Relaxed surfaces of InGaSb2 (Pmc21)

Miller indices refer to the conventional cell with roughly a = 4.5 Å, b = 7.7 Å, c = 7.3 Å. A slab's termination, or an adsorbate's site, needn't be the most stable one. Unless it was free, the lattice is the bulk crystal's, which may come from another functional.

A (010) slab (4 Ga, 4 In and 8 Sb atoms), relaxed in r2SCAN+rVV10:
16
Lattice="4.4361 0 0 0 7.3414 0 0 0 27.4096" pbc="T T F"
Sb 2.218 4.576 6.887
Ga 2.218 6.946 7.863
Sb 0 0.938 8.469
In 0 3.843 8.453
In 0 0.049 11.188
Sb 0 4.564 11.193
Ga 2.218 3.751 12.427
Sb 2.218 1.091 12.536
Sb 2.218 4.761 14.874
Ga 2.218 0.08 14.983
Sb 0 0.893 16.216
In 0 3.72 16.222
Sb 0 4.608 18.941
In 0 0.172 18.957
Ga 2.218 3.275 19.547
Sb 2.218 0.905 20.522

A (010) slab (4 Ga, 4 In and 8 Sb atoms), relaxed in r2SCAN+rVV10:
16
Lattice="4.4361 0 0 0 7.3414 0 0 0 27.1546" pbc="T T F"
Sb 0 4.378 6.902
In 0 6.987 7.759
Ga 2.218 3.863 8.343
Sb 2.218 1.134 8.55
Sb 2.218 4.735 10.86
Ga 2.218 0.055 11.008
Sb 0 0.891 12.238
In 0 3.716 12.222
In 0 0.045 14.933
Sb 0 4.562 14.917
Ga 2.218 3.726 16.146
Sb 2.218 1.064 16.294
Sb 2.218 4.805 18.605
Ga 2.218 0.192 18.812
In 0 3.317 19.395
Sb 0 0.707 20.253

A (110) slab (6 Ga, 6 In and 12 Sb atoms), relaxed in r2SCAN+rVV10:
24
Lattice="7.3414 0 0 0 8.905 0 0 0 23.4032" pbc="T T F"
Sb 0.958 0.115 6.926
Sb 0.698 4.335 6.9
In 3.3 4.426 7.765
Ga 3.337 0.021 7.894
Sb 4.806 2.142 8.38
Ga 0.204 2.199 8.414
In 0.182 6.705 8.368
Sb 4.637 6.751 8.619
Sb 0.912 2.158 10.988
In 3.749 2.21 11.047
Sb 1.084 6.761 11.053
Ga 3.749 6.716 11.156
Ga 0.078 8.884 12.247
In 0.078 4.485 12.356
Sb 4.583 4.538 12.415
Sb 4.755 8.839 12.35
Sb 0.967 8.849 14.784
Ga 3.875 4.496 14.989
Sb 1.135 4.553 15.024
In 3.853 8.895 15.035
Ga 7.008 6.674 15.509
In 6.971 2.269 15.638
Sb 4.368 2.36 16.503
Sb 4.628 6.58 16.477

A (100) slab (6 Ga, 6 In and 12 Sb atoms), relaxed in r2SCAN+rVV10 with the first 8 atoms held:
24
Lattice="7.3414 0 0 0 7.7213 0 0 0 25.4303" pbc="T T F"
Sb 4.693 1.187 11.606
Ga 0.011 1.254 11.606
Sb 1.023 6.535 11.606
Ga 3.682 6.467 11.606
Sb 0.839 2.485 13.824
In 3.662 2.547 13.824
Sb 4.51 5.236 13.824
In 7.333 5.175 13.824
Sb 4.662 1.282 6.878
Sb 0.991 6.44 6.878
Ga 7.093 0.842 7.739
Ga 3.422 6.879 7.739
In 3.699 2.455 9.277
In 0.029 5.266 9.277
Sb 0.86 2.534 9.429
Sb 4.531 5.187 9.429
Sb 4.695 1.157 16.066
Ga 0.027 1.312 16.076
Ga 3.698 6.409 16.076
Sb 1.024 6.565 16.066
In 3.356 2.94 17.752
In 7.027 4.781 17.752
Sb 0.737 2.294 18.435
Sb 4.407 5.427 18.435

A (130) slab (10 Ga, 10 In and 20 Sb atoms), relaxed in r2SCAN+rVV10:
40
Lattice="7.3414 0 0 0 15.3861 0 0 0 23.4185" pbc="T T F"
Sb 4.701 13.919 6.916
Sb 0.803 1.245 6.965
Sb 4.471 6.232 7.114
Sb 1.045 9.251 7.084
In 3.448 0.862 7.751
In 7.112 6.872 7.765
Ga 3.442 8.531 7.836
Ga 7.095 14.404 7.821
Sb 4.766 10.24 9.325
In 0.085 2.476 9.409
Ga 0.105 10.144 9.408
In 3.748 12.889 9.372
Sb 1.096 5.122 9.503
Ga 3.772 5.177 9.459
Sb 0.91 12.705 9.476
Sb 4.598 2.627 9.602
Ga 0.093 6.347 11.639
Sb 4.761 6.33 11.629
Sb 0.913 8.898 11.636
In 3.75 8.955 11.626
Sb 1.09 1.344 11.789
Ga 3.764 1.327 11.78
In 0.079 14.105 11.793
Sb 4.584 14.162 11.782
Sb 0.927 5.047 13.816
Sb 4.766 2.552 13.915
Sb 4.581 10.355 13.942
Ga 0.101 2.497 13.96
In 3.756 5.198 14.01
In 0.077 10.172 14.046
Ga 3.776 12.916 14.01
Sb 1.095 12.82 14.094
Ga 3.424 8.656 15.598
Ga 7.113 14.529 15.583
In 3.441 0.802 15.654
In 7.119 6.813 15.668
Sb 0.801 1.442 16.305
Sb 4.716 13.809 16.335
Sb 4.474 6.429 16.454
Sb 1.03 9.141 16.502

A (120) slab (8 Ga, 8 In and 16 Sb atoms), relaxed in r2SCAN+rVV10:
32
Lattice="7.3414 0 0 0 11.7616 0 0 0 25.1516" pbc="T T F"
Sb 0.775 8.376 6.962
Sb 4.694 5.672 7.448
In 3.4 8.095 7.828
Ga 7.086 6.349 8.228
Sb 0.988 1.054 8.39
In 0.183 10.188 9.071
Ga 3.37 0.641 9.301
Sb 4.653 10.112 9.336
In 3.734 5.09 10.044
Sb 0.896 4.921 10.124
Ga 0.11 2.371 10.514
Sb 4.766 2.488 10.512
Sb 1.092 9.32 11.606
Ga 3.759 9.243 11.717
In 0.074 6.746 12.132
Sb 4.581 6.761 12.192
Sb 0.91 1.655 12.96
In 3.745 1.669 13.02
Ga 0.089 10.934 13.435
Sb 4.763 10.857 13.546
Sb 1.095 5.928 14.64
Ga 3.781 6.044 14.638
Sb 4.567 3.494 15.027
In 0.063 3.326 15.108
Sb 0.983 10.065 15.815
Ga 7.04 7.774 15.851
In 3.854 9.989 16.08
Sb 4.659 7.362 16.762
Ga 3.415 2.067 16.924
In 7.071 0.32 17.323
Sb 1.023 2.743 17.703
Sb 4.446 0.04 18.19

A (100) slab (12 Ga, 12 In and 24 Sb atoms), relaxed in r2SCAN+rVV10:
48
Lattice="7.3414 0 0 0 15.4427 0 0 0 27.6484" pbc="T T F"
Sb 0.772 10.019 7.042
Sb 4.442 13.145 7.042
In 3.371 10.682 7.756
In 7.041 12.482 7.756
Sb 4.649 1.36 9.04
Sb 0.978 6.361 9.04
Sb 4.801 8.849 9.336
Sb 1.13 14.315 9.336
Ga 0.186 8.879 9.375
Ga 3.857 14.285 9.375
Ga 7.032 0.971 9.949
Ga 3.362 6.751 9.949
In 3.746 2.453 11.463
In 0.075 5.268 11.463
Sb 0.911 10.192 11.582
In 3.748 10.26 11.605
In 0.078 12.904 11.605
Sb 4.582 12.972 11.582
Sb 0.907 2.537 11.67
Sb 4.578 5.184 11.67
Sb 4.756 1.197 13.787
Sb 1.085 6.525 13.787
Ga 0.081 8.977 13.79
Ga 3.752 14.187 13.79
Ga 0.081 1.256 13.858
Ga 3.752 6.465 13.858
Sb 4.756 8.918 13.861
Sb 1.085 14.246 13.861
In 3.748 2.539 16.044
In 0.078 5.183 16.044
Sb 0.907 10.258 15.978
Sb 4.578 12.906 15.978
Sb 0.911 2.47 16.066
Sb 4.582 5.251 16.066
In 3.746 10.174 16.186
In 0.075 12.99 16.186
Ga 7.032 8.692 17.7
Ga 3.362 14.472 17.7
Sb 4.801 1.128 18.313
Ga 0.186 1.157 18.273
Sb 1.13 6.593 18.313
Ga 3.857 6.564 18.273
Sb 4.649 9.082 18.609
Sb 0.978 14.082 18.609
In 3.371 2.96 19.893
In 7.041 4.761 19.893
Sb 0.772 2.298 20.606
Sb 4.442 5.424 20.606
